Relaxed surfaces of In7Se12Bi2 (R-3m)

Miller indices refer to the conventional cell with roughly a = 8.1 Å, c = 31.3 Å. A slab's termination, or an adsorbate's site, needn't be the most stable one. Unless it was free, the lattice is the bulk crystal's, which may come from another functional.

A (0001) slab (4 Bi, 14 In and 24 Se atoms), relaxed in r2SCAN+rVV10:
42
Lattice="8.0143 0 0 0 13.8812 0 0 0 25.3401" pbc="T T F"
In 0 0.009 7.418
Se 4.007 4.502 9.337
Se 1.906 8.184 9.33
Se 6.108 8.184 9.33
Se 2.058 1.164 9.382
Se 5.957 1.164 9.382
Se 0 11.507 9.376
Se 0 4.633 9.474
Se 4.007 11.567 9.463
Bi 4.007 6.96 10.669
In 2.004 3.492 10.812
In 6.011 3.492 10.812
In 0 6.967 10.779
In 2.035 10.404 10.838
In 5.979 10.404 10.838
In 4.007 13.825 10.867
Bi 0 13.85 10.949
Se 2.024 5.82 12.649
Se 5.99 5.82 12.649
Se 0 2.314 12.67
Se 4.007 2.314 12.67
Se 0 9.254 12.67
Se 4.007 9.254 12.67
Se 2.024 12.689 12.691
Se 5.99 12.689 12.691
Bi 0 4.658 14.391
In 2.004 1.135 14.528
In 6.011 1.135 14.528
In 4.007 4.683 14.473
In 2.035 8.104 14.502
In 5.979 8.104 14.502
In 0 11.541 14.561
Bi 4.007 11.548 14.671
Se 4.007 6.941 15.877
Se 0 13.875 15.866
Se 4.007 0.125 16.004
Se 2.058 3.463 15.958
Se 5.957 3.463 15.958
Se 0 7.001 15.964
Se 1.906 10.324 16.01
Se 6.108 10.324 16.01
In 0 4.618 17.922

A (20-25) slab (8 Bi, 28 In and 48 Se atoms), relaxed in r2SCAN+rVV10 with the first 22 atoms held:
84
Lattice="8.0143 0 0 -4.0072 24.6438 0 0 0 26.7169" pbc="T T F"
In 4.007 10.693 11.826
Se 2.081 1.315 12.831
Se 5.933 1.315 12.831
Se 0 13.744 12.825
Se 4.007 13.7 12.949
Bi 0 3.18 13.2
In 4.007 3.18 13.221
In -1.988 15.489 13.196
In 1.988 15.489 13.196
Se 2.004 5.346 13.358
Se 6.011 5.346 13.358
Se 0 17.668 13.358
Se 4.007 17.668 13.358
In 0 7.513 13.496
Bi 4.007 7.512 13.517
In -1.988 19.847 13.521
In 1.988 19.847 13.521
Se 4.007 21.637 13.768
Se 1.926 9.378 13.886
Se 6.088 9.378 13.886
Se 0 21.593 13.892
In 0 0 14.891
Se 4.001 15.652 6.488
Se 5.342 2.174 7.29
Se -0.005 18.056 7.446
Se 6.138 6.028 7.545
Bi -0.236 3.675 7.609
Se 1.966 5.718 7.713
Se -0.009 14.174 7.7
In 4.123 4.361 7.842
In -1.822 16.09 7.758
In 1.809 16.086 7.759
In -0.037 21.699 8.647
Se 0.278 0.802 8.782
Se 2.152 11.767 9.754
Se 5.874 11.76 9.774
In 5.966 1.48 10.027
Bi 4.011 13.715 10.075
Se 0.225 24.11 10.089
In 2.323 1.195 10.246
In 6.256 6.366 10.188
In 0.007 13.129 10.248
Se -0.49 3.999 10.31
Se -2.179 16.303 10.343
Se 2.165 16.285 10.346
Bi 0 18.318 10.335
Se 3.699 3.54 10.362
In 1.952 5.8 10.472
Se 4.031 7.625 10.684
Se -2.082 20.196 10.693
Se 2.087 20.197 10.661
Se 0.231 7.878 10.799
In 3.997 18.291 10.791
Se 4.232 2.823 15.918
Se 0.012 3.081 16.034
Se -1.808 14.822 16.019
Se 1.995 15.158 15.972
In 5.946 4.907 16.243
Bi -0.096 17.14 16.29
Se 3.51 6.703 16.401
Se -0.334 7.159 16.359
Se -2.577 18.68 16.393
In 0.23 22.049 16.421
In 2.24 4.343 16.513
In 6.328 9.526 16.466
Se 0.218 11.269 16.628
Se 1.503 19.582 16.587
In 1.948 9.247 16.666
In 4.19 16.302 16.687
Bi 4.036 21.499 16.723
Se 2.238 23.493 17.143
Se -1.881 23.088 17.389
Se 4.273 9.912 17.923
In 0.13 13.631 18.188
In 0.107 6.341 18.867
Se 5.964 4.979 19.002
In 2.145 18.742 19.003
Bi 3.763 7.034 19.096
In -2.431 18.629 19.067
Se 2.126 4.679 19.16
Se 3.793 16.638 19.263
Se 1.33 8.532 19.41
Se -0.128 17.473 19.46
Se 3.923 20.474 19.814

A (10-17) slab (6 Bi, 21 In and 36 Se atoms), relaxed in r2SCAN+rVV10 with the first 26 atoms held:
63
Lattice="8.0143 0 0 -4.0072 19.5101 0 0 0 27.079" pbc="T T F"
Se 4.007 1.292 11.231
In 0 12.233 11.573
Bi 4.007 12.223 11.555
In -1.988 19.087 11.726
In 1.988 19.087 11.726
Se -1.926 10.404 12.108
Se 1.926 10.404 12.108
Se 0 17.089 12.609
Se 4.007 17.089 12.609
Se 2.081 4.264 13.111
Se 5.933 4.264 13.111
In -1.988 15.091 13.493
In 1.988 15.091 13.493
In 4.007 2.435 13.646
Bi 0 2.445 13.664
Se 0 13.376 13.988
Se 4.007 13.396 14.118
Se 2.004 0.459 14.545
Se 6.011 0.459 14.545
In 4.007 10.214 14.545
Se 4.007 7.033 14.971
Se 0 7.053 15.102
Bi 0 17.984 15.425
In 4.007 17.994 15.444
In 1.988 5.338 15.596
In 6.027 5.338 15.596
Se 0 14.669 7.17
Se 4.007 15.362 7.358
In -2.195 13.556 8.122
In 2.195 13.556 8.122
Se 4.007 11.67 8.237
Se 0 11.189 8.927
Se 4.007 8.081 8.999
Se -2.046 18.133 9.215
Se 2.046 18.133 9.215
Se 0 7.459 9.622
In -1.857 9.269 9.73
In 1.857 9.269 9.73
Bi 0 16.337 9.713
In 4.007 16.419 9.824
In 0 4.769 10.651
Se -1.981 14.26 10.716
Se 1.981 14.26 10.716
Se 0 1.332 11.177
Se -2.045 16.142 16.034
Se 2.045 16.142 16.034
Se 4.007 3.181 16.332
Se 0 3.36 16.592
In 0 8.965 16.776
Se 2.144 10.234 17.067
Se 5.87 10.234 17.067
In 2.008 1.23 17.339
In 6.006 1.23 17.339
Bi 4.007 8.2 17.533
Se 4.007 19.088 17.897
Se 0 18.991 18.019
Se 2.081 6.043 18.269
Se 5.933 6.043 18.269
In 0 15.876 18.268
In 4.007 4.189 18.809
Bi 0 4.164 19.233
Se 2.155 2.436 19.738
Se 5.86 2.436 19.738

A (10-11) slab (8 Bi, 28 In and 48 Se atoms), relaxed in r2SCAN+rVV10 with the first 28 atoms held:
84
Lattice="11.8231 0 0 5.4325 15.0799 0 0 0 28.0376" pbc="T T F"
Se 10.805 2.579 12.242
Se 12.111 6.203 12.242
Se 13.521 10.119 12.242
Se 14.827 13.743 12.242
Se 3.859 2.869 12.424
Se 6.575 10.409 12.424
Se 5.145 6.665 12.532
Se 7.861 14.205 12.532
In 4.667 0.465 13.263
In 6.015 4.205 13.263
In 7.383 8.005 13.263
In 8.731 11.745 13.263
Se 7.27 1.64 14.019
Se 8.628 5.41 14.019
Se 9.986 9.18 14.019
Se 11.344 12.95 14.019
In 9.872 2.816 14.775
In 11.241 6.615 14.775
In 12.588 10.356 14.775
In 13.957 14.155 14.775
Se 12.111 4.156 15.505
Se 14.827 11.696 15.505
Se 10.681 0.412 15.613
Se 13.397 7.952 15.613
Se 3.734 0.702 15.795
Se 5.145 4.618 15.795
Se 6.45 8.242 15.795
Se 7.861 12.158 15.795
Se 10.37 13.282 7.143
Se 5.952 2.149 7.7
In 8.952 7.37 7.906
Se 11.559 8.629 8.345
In 11.346 11.186 8.325
In 12.349 14.67 8.303
In 8.26 3.094 8.453
Se 9.362 0.729 8.644
Se 10.175 4.798 8.603
Se 4.856 8.78 8.82
Se 6.305 12.815 8.762
Se 2.3 1.235 8.868
Se 3.692 5.174 8.919
Se 13.599 12.295 8.944
Bi 8.72 13.885 9.664
In 4.208 2.76 9.763
Bi 5.936 6.42 9.847
In 6.196 10.6 9.928
In 14.306 7.527 10.217
In 0.215 0.135 10.711
Se 10.024 11.347 10.754
Se 11.352 14.914 10.829
Se 7.324 3.882 10.878
Se 8.599 7.507 10.893
In 9.825 5.031 11.333
Bi 11.175 8.75 11.276
Bi 8.536 1.135 11.412
In 12.567 12.478 11.439
Bi 5.996 2.068 16.616
In 10.108 13.362 16.605
In 7.466 5.881 16.686
Bi 8.766 9.608 16.789
Se 9.994 7.011 17.143
Se 8.659 3.404 17.155
Se 12.587 14.475 17.206
In 2.622 3.205 17.297
Se 11.328 10.874 17.279
In 5.445 11 17.544
In 13.745 7.853 18.12
In 10.365 0.567 18.276
Bi 11.321 4.487 18.251
Bi 13.957 12.003 18.342
Se 12.326 2.089 19.068
Se 9.187 13.892 19.087
Se 13.712 5.556 19.153
Se 16.253 13.253 19.187
Se 15.042 9.625 19.326
Se 5.087 2.278 19.399
Se 7.045 5.934 19.424
In 7.441 3.403 19.586
Se 8.392 9.781 19.674
In 10.21 11.6 19.709
In 11.668 14.918 19.737
In 9.605 7.152 20.132
Se 8.624 1.208 20.33
Se 12.302 12.585 20.887

A (10-14) slab (4 Bi, 14 In and 24 Se atoms), relaxed in r2SCAN+rVV10 with the first 10 atoms held:
42
Lattice="8.0143 0 0 0 14.2834 0 0 0 25.0337" pbc="T T F"
Bi 0 2.546 12.207
In 4.007 2.542 12.187
Se 2.081 4.447 12.168
Se 5.933 4.447 12.168
Se 2.004 0.397 12.517
Se 6.011 0.397 12.517
In 0 12.535 12.847
Bi 4.007 12.53 12.827
Se 1.926 10.629 12.866
Se 6.088 10.629 12.866
Se 5.634 6.696 7.058
Bi 7.903 8.502 7.148
Se 1.376 6.31 7.279
Se 2.405 10.072 7.415
In 3.49 7.756 7.958
In 7.187 5.536 9.286
Se 3.963 1.783 9.398
Se 7.879 2.095 9.383
Se 4.308 12.209 9.714
Se 0.278 12.591 9.662
In 6.042 0.057 9.778
In 1.842 0.368 9.761
Se 7.694 8.69 9.888
In 1.919 10.329 10.079
In 5.505 9.981 10.437
Se 3.622 8.192 10.573
Se 7.63 6.885 14.461
In 1.498 5.095 14.597
In 5.926 4.748 14.955
Se 3.687 6.386 15.146
In 5.849 0.425 15.272
In 2.035 0.736 15.255
Se 0.301 2.868 15.319
Se 4.285 2.486 15.371
Se 7.97 13.293 15.636
In 3.18 9.541 15.747
Se 3.872 12.981 15.651
In 7.497 7.321 17.076
Se 6.412 5.005 17.619
Se 5.383 8.766 17.755
Bi 3.896 6.574 17.886
Se 1.627 8.38 17.976

A (20-25) slab (8 Bi, 28 In and 48 Se atoms), relaxed in r2SCAN+rVV10 with the first 37 atoms held:
84
Lattice="8.0143 0 0 -4.0072 24.6438 0 0 0 25.7187" pbc="T T F"
In 2.019 12.231 10.666
In 5.995 12.231 10.666
Bi 0 24.566 10.669
In 4.007 24.566 10.69
Se 2.004 2.089 10.828
Se 6.011 2.089 10.828
Se 0 14.411 10.828
Se 4.007 14.411 10.828
Bi 0 4.255 10.987
In 4.007 4.255 10.966
In -2.019 16.59 10.99
In 2.019 16.59 10.99
Se 0 18.379 11.237
Se 2.081 6.12 11.356
Se 5.933 6.12 11.356
Se 4.007 18.335 11.362
In 0 21.386 12.36
Se -1.926 12.008 13.364
Se 1.926 12.008 13.364
Se 4.007 24.437 13.358
Se 0 24.393 13.483
In 1.988 1.538 13.73
In 6.027 1.538 13.73
Bi 4.007 13.873 13.734
In 0 13.873 13.755
Se 0 3.718 13.892
Se 4.007 3.718 13.892
Se -2.004 16.039 13.892
Se 2.004 16.039 13.892
In 4.007 18.206 14.03
In 1.988 5.897 14.054
In 6.027 5.897 14.054
Bi 0 18.205 14.051
Se 4.007 7.686 14.301
Se 0 7.642 14.426
Se -2.081 20.071 14.42
Se 2.081 20.071 14.42
Se 0 21.742 6.858
Se 0 3.588 7.194
Se 1.929 8.418 7.296
Se 6.085 8.418 7.296
Se 4.007 0.731 7.502
Se 4.007 20.5 7.529
Bi 0 10.464 7.712
Bi 4.007 14.912 7.857
Se -1.953 12.753 8.002
Se 1.953 12.753 8.002
In -2.215 22.231 8.047
In 2.215 22.231 8.047
Se 4.007 24.422 7.977
In 2.176 2.495 8.081
In 5.839 2.495 8.081
In 0 14.71 8.234
Se 4.007 4.481 8.303
Se -1.887 16.674 8.301
Se 1.887 16.674 8.301
In 4.007 9.293 8.439
In 0 6.707 8.7
Se 0 10.348 10.404
Se 4.007 10.381 10.728
Se -2.049 22.633 10.68
Se 2.049 22.633 10.68
In 4.007 11.443 16.075
In 4.007 24.221 16.176
Se 2.067 1.269 16.45
Se 5.947 1.269 16.45
Se 0 13.583 16.47
In 4.007 3.524 16.583
In -1.804 15.548 16.595
In 1.804 15.548 16.595
In 0 8.615 16.748
Se 1.991 5.34 16.805
Se 6.024 5.34 16.805
Bi 0 3.291 16.939
Bi 4.007 7.658 17.039
In -2.149 20.226 17.045
In 2.149 20.226 17.045
Se 0 17.353 17.2
Se 4.007 18.376 17.411
Se 4.007 14.563 17.536
Se 2.137 9.646 17.621
Se 5.877 9.646 17.621
Se 4.007 22.106 17.654
Se 0 21.092 18.142

A (21-34) slab (10 Bi, 35 In and 60 Se atoms), relaxed in r2SCAN+rVV10 with the first 36 atoms held:
105
Lattice="11.8231 0 0 5.4325 20.4961 0 0 0 26.9819" pbc="T T F"
Bi 3.315 5.389 11.274
Se 2.429 8.065 11.293
In 6.015 15.629 11.264
Se 5.145 18.192 11.389
In 7.156 3.594 12.21
Se 10.681 11.271 12.225
In 9.872 13.817 12.23
Se 8.089 1.05 12.26
Se 5.912 6.267 12.376
In 11.823 6.267 12.376
Se 8.628 16.516 12.376
Se 1.142 1.264 12.528
In 4.667 8.941 12.542
Se 3.734 11.484 12.493
In 7.383 19.214 12.522
Se 12.111 14.839 13.363
Se 9.394 4.47 13.46
Bi 8.508 7.146 13.479
In 11.241 17.402 13.489
Se 7.27 9.825 13.625
Se 9.986 20.073 13.625
In 3.298 2.247 13.761
Bi 6.031 12.503 13.771
Se 5.145 15.179 13.79
Se 2.429 4.81 13.887
In 7.156 0.435 14.728
In 9.872 10.708 14.708
Se 13.397 18.385 14.722
Se 10.805 8.165 14.757
Se 5.912 3.134 14.874
Se 8.628 13.382 14.874
In 14.539 13.382 14.874
In 4.667 5.832 15.02
Se 3.859 8.378 15.025
In 7.383 16.056 15.039
Se 6.45 18.599 14.99
Se 12.936 7.198 7.051
Se 10.115 17.782 7.072
Se 15.702 17.461 7.381
Se 5.587 12.75 7.469
Se 3.149 2.227 7.635
In 11.663 12.303 7.684
In 9.835 20.24 7.686
In 2.193 4.951 7.817
In 4.788 15.156 8.059
Se 6.704 0.864 8.329
Se 4.689 5.758 8.427
Bi 8.305 13.224 8.446
Se 9.34 10.672 8.491
Se 14.179 11.108 8.493
Se 11.285 0.735 8.657
Bi 5.974 18.701 8.662
In 5.552 3.235 8.786
In 14.07 8.617 8.761
Se 7.259 16.008 8.937
In 9.891 16.923 9.53
Se 7.933 4.166 9.699
Se 10.748 14.406 9.724
In 14.568 19.471 9.765
In 1.566 1.666 9.903
In 6.963 6.705 9.887
In 4.491 11.954 9.891
Se 8.536 19.736 10.036
Se 12.761 4.303 10.105
Se 5.929 9.446 10.094
Se 15.539 14.533 10.341
Se 9.381 7.667 10.933
Se 12.013 17.847 10.949
Bi 5.797 0.039 11.035
In 8.469 10.26 10.957
Se 7.391 12.955 11.043
Se 4.654 2.77 11.34
Se 9.496 1.237 15.827
Se 9.928 16.883 15.936
Se 12.112 11.472 16.027
In 8.872 3.896 16.053
Bi 11.241 14.227 16.142
Se 2.593 1.844 16.347
In 5.858 9.483 16.349
Se 5.144 12.059 16.367
Bi 8.929 19.646 16.403
Se 7.568 6.71 16.458
In 13.933 17.241 16.894
Se 11.128 4.879 17.012
Se 8.362 10.391 17.017
In 10.203 7.288 17.151
Se 5.994 0.131 17.35
In 5.072 2.627 17.292
In 7.663 13.004 17.356
Se 13.618 14.855 17.501
Se 6.623 15.393 17.546
In 5.648 19.813 17.492
Se 4.122 5.116 17.685
In 10.716 10.878 18.22
Bi 8.862 0.807 18.432
Se 7.639 3.446 18.401
Se 15.387 18.51 18.52
Bi 6.215 6.45 18.807
Se 5.152 8.844 18.769
Se 9.925 13.284 18.838
In 8.925 16.472 18.838
Se 7.778 19.138 18.835
Se 11.433 1.451 19.009
Se 11.11 8.548 19.173
In 10.48 4.107 19.656

A (10-11) slab (4 Bi, 14 In and 24 Se atoms), relaxed in r2SCAN+rVV10 with the first 17 atoms held:
42
Lattice="8.0143 0 0 -4.0072 11.1233 0 0 0 27.8555" pbc="T T F"
Bi 0 3.523 11.47
In 4.007 3.517 11.49
In 0 0 12.219
Se -2.004 5.562 12.219
Se 2.004 5.562 12.219
In 0 7.606 12.948
Bi 4.007 7.6 12.968
Se -1.926 9.292 13.837
Se 1.926 9.292 13.837
Se 4.007 2.658 14.019
Se 0 2.582 14.127
In 2.019 4.233 14.857
In 5.995 4.233 14.857
Se 0 6.283 15.613
Se 4.007 6.283 15.613
In -2.019 8.334 16.369
In 2.019 8.334 16.369
Se 4.007 2.187 6.796
Se 0 0.878 7.147
In 1.816 2.37 8.11
In 6.198 2.37 8.11
Se 0 4.517 8.628
Se 4.007 5.148 8.862
In -2.125 6.734 9.781
In 2.125 6.734 9.781
Se 0 8.257 10.163
Se 4.007 8.661 10.244
Se 2.103 1.782 10.718
Se 5.911 1.782 10.718
Se 4.007 10.158 16.809
Se 1.776 3.229 17.44
Se 6.238 3.229 17.44
Se 0 10.041 17.407
In 0 5.289 18.032
Bi 4.007 3.967 18.783
Se -1.979 6.964 18.877
Se 1.979 6.964 18.877
In 4.007 1.072 19.292
In 4.007 10.722 19.267
Bi 0 8.689 19.795
Se -1.942 11.017 20.7
Se 1.942 11.017 20.7

A (1 0 -1 10) slab (8 Bi, 28 In and 48 Se atoms), relaxed in r2SCAN+rVV10 with the first 42 atoms held:
84
Lattice="8.0143 0 0 0 25.566 0 0 0 28.8418" pbc="T T F"
Se 1.926 20.353 11.718
Se 6.088 20.353 11.718
In 0 8.712 11.945
Bi 4.007 8.7 11.928
In 0 0.886 12.234
Se 0 13.669 12.234
Se 4.007 13.669 12.234
In 0 18.626 12.523
Bi 4.007 18.639 12.54
Se 1.926 6.985 12.751
Se 6.088 6.985 12.751
Se 0 23.372 13.137
Se 4.007 23.412 13.263
In 1.988 11.828 13.41
In 6.027 11.828 13.41
Se 2.004 16.81 13.711
Se 6.011 16.81 13.711
In 2.019 21.791 14.012
In 5.995 21.791 14.012
Se 0 10.208 14.159
Se 4.007 10.247 14.285
Se 2.081 1.068 14.672
Se 5.933 1.068 14.672
Bi 0 14.981 14.882
In 4.007 14.993 14.899
In 4.007 7.167 15.188
Se 0 19.95 15.188
Se 4.007 19.95 15.188
Bi 0 24.919 15.494
In 4.007 24.907 15.477
Se 2.081 13.266 15.704
Se 5.933 13.266 15.704
Se 4.007 4.086 16.091
Se 0 4.126 16.217
In 2.019 18.108 16.364
In 5.995 18.108 16.364
Se 2.004 23.09 16.665
Se 6.011 23.09 16.665
In 1.988 2.506 16.966
In 6.027 2.506 16.966
Se 4.007 16.488 17.112
Se 0 16.528 17.239
Se 0 10.43 7.242
Se 4.007 11.168 7.331
In 2.197 9.481 8.351
In 5.817 9.481 8.351
Se 4.007 7.638 8.75
Se 2.035 14.206 8.753
Se 5.979 14.206 8.753
In 4.007 20.121 9.383
Se 0 7.23 9.507
Bi 0 12.483 9.495
In 4.007 12.608 9.585
Se 4.007 4.201 10.035
Se 4.007 17.167 10.142
Se 0 17.183 10.301
In 1.833 5.429 10.624
In 6.182 5.429 10.624
Se 1.977 10.589 10.802
Se 6.037 10.589 10.802
Se 0 3.626 10.921
In 1.97 15.556 11.085
In 6.045 15.556 11.085
In 0 6.288 17.55
Se 2.145 7.579 17.666
Se 5.869 7.579 17.666
In 0 21.234 17.83
Bi 4.007 21.148 17.95
Se 4.007 0.508 17.994
In 0 13.481 18.023
Se 0 0.71 18.211
Bi 4.007 5.633 18.445
Se 1.904 19.504 18.661
Se 6.11 19.504 18.661
In 2.045 24.243 19.309
In 5.97 24.243 19.309
Se 2.087 3.622 19.495
Se 5.928 3.622 19.495
Se 0 22.731 20.058
In 4.007 1.867 20.307
Se 4.007 22.69 20.25
Bi 0 1.894 20.708
Se 2.149 0.275 21.473
Se 5.865 0.275 21.473

A (21-34) slab (10 Bi, 35 In and 60 Se atoms), relaxed in r2SCAN+rVV10 with the first 36 atoms held:
105
Lattice="11.8231 0 0 5.4325 20.4961 0 0 0 27.1129" pbc="T T F"
In 9.872 1.282 12.079
Se 13.521 9.012 12.108
In 12.588 11.555 12.059
Se 16.113 19.232 12.073
Se 8.628 3.981 12.225
In 5.432 14.229 12.225
Se 11.344 14.229 12.225
Se 9.167 19.446 12.341
In 7.383 6.679 12.371
Se 6.575 9.225 12.376
In 10.1 16.903 12.391
Se 12.111 2.304 13.212
In 11.241 4.867 13.337
Se 14.827 12.431 13.309
Bi 13.941 15.107 13.327
Se 9.986 7.538 13.474
Se 12.702 17.786 13.474
Se 5.145 2.645 13.639
In 8.731 10.208 13.61
Bi 11.463 20.465 13.62
Se 7.861 12.771 13.735
Se 1.574 5.85 14.571
In 12.588 8.396 14.576
Se 4.415 16.126 14.606
In 15.305 18.669 14.556
In 2.716 0.847 14.722
Se 8.628 0.847 14.722
Se 11.344 11.095 14.722
Se 6.45 6.064 14.839
In 7.383 3.521 14.888
In 10.1 13.794 14.868
Se 9.291 16.34 14.874
Se 3.004 9.419 15.709
Bi 11.225 1.725 15.825
In 13.957 11.982 15.835
Se 5.72 19.545 15.806
In 5.619 20.175 7.657
Se 8.244 3.907 7.891
Se 5.962 8.973 8.117
In 11.178 10.867 8.13
Se 8.289 18.773 8.059
Se 12.64 8.376 8.237
Se 10.331 14.34 8.217
Se 14.912 18.878 8.164
Bi 8.417 1.041 8.448
Bi 6.473 6.253 8.515
In 9.293 16.581 8.927
Se 4.661 1.914 9.155
Se 10.786 1.812 9.556
Se 13.424 11.996 9.567
In 3.324 8.167 9.681
In 12.432 14.361 9.743
In 9.825 4.459 9.822
Se 6.382 12.554 9.845
In 9.819 19.971 9.827
Se 8.647 7.019 9.867
In 7.249 10.09 10.026
Se 11.47 17.828 9.955
Bi 11.468 7.934 10.573
Se 14.631 15.617 10.583
In 14.161 18.256 10.576
Se 12.16 5.217 10.771
Se 5.269 5.614 10.936
Se 9.832 10.58 10.914
Se 7.512 0.596 10.996
Bi 8.699 13.329 11.003
In 5.982 3.024 11.124
Se 7.882 16.065 11.115
Se 9.93 4.351 15.769
Bi 8.81 7.126 16.043
Se 12.596 14.667 15.966
In 11.499 17.37 15.989
Se 10.443 19.925 16.146
Se 8.015 9.781 16.207
Se 4.49 12.874 16.768
In 5.408 8.135 16.906
Se 13.916 18.56 16.921
Se 11.455 8 17.046
Se 1.87 2.846 17.055
In 12.931 5.505 17.191
In 4.11 15.391 17.202
Se 9.305 13.183 17.397
Se 6.79 2.876 17.475
In 10.303 10.689 17.578
In 7.11 0.296 17.673
In 6.343 18.495 18.104
Se 3.382 6.298 18.195
Se 12.873 11.611 18.237
Se 6.424 16.041 18.209
In 9.17 3.993 18.349
Bi 2.425 8.821 18.461
Bi 11.621 14.268 18.518
Se 10.579 16.879 18.469
Se 10.075 1.519 18.802
Se 7.846 6.274 18.771
In 0.788 1.559 18.98
Se 4.861 9.636 19.19
In 12.969 17.692 19.283
In 10.118 7.426 19.386
In 3.82 12.268 19.426
Se 14.366 15.516 19.391
Se 11.444 5.141 19.463
Se 7.386 20.005 19.841
Se 9.931 9.83 20.058
Se 12.489 20.029 20.139

A (10-14) slab (4 Bi, 14 In and 24 Se atoms), relaxed in r2SCAN+rVV10 with the first 21 atoms held:
42
Lattice="8.0143 0 0 0 14.2834 0 0 0 23.1913" pbc="T T F"
Bi 0 7.836 10.015
In 4.007 7.832 9.995
Se 2.081 9.737 9.976
Se 5.933 9.737 9.976
Se 2.004 5.686 10.325
Se 6.011 5.686 10.325
Bi 4.007 3.537 10.635
Se 1.926 1.636 10.674
Se 6.088 1.636 10.674
In 0 3.541 10.655
Se 4.007 11.898 12.517
Se 0 11.882 12.648
In 1.988 10.098 12.659
In 6.027 10.098 12.659
In 4.007 0.793 12.969
Se 0 7.935 12.969
Se 4.007 7.935 12.969
Se 0 3.987 13.289
In 1.988 5.772 13.278
In 6.027 5.772 13.278
Se 4.007 3.971 13.42
Se 0 6.87 6.887
Se 4.007 0.11 7.1
Se 4.007 3.785 7.284
Se 4.007 7.592 7.317
In 2.189 5.636 7.582
In 5.825 5.636 7.582
Se 0 3.088 7.731
In 0 10.751 7.7
Se 0 13.577 7.686
In 1.853 1.079 8.102
In 6.161 1.079 8.102
In 0 13.229 14.803
Bi 4.007 12.326 15.295
Se 2.144 0.115 15.392
Se 5.87 0.115 15.392
Se 2.04 10.062 15.451
Se 5.974 10.062 15.451
In 4.007 8.154 15.591
Se 2.115 6.228 15.93
Se 5.9 6.228 15.93
Bi 0 8.051 16.103
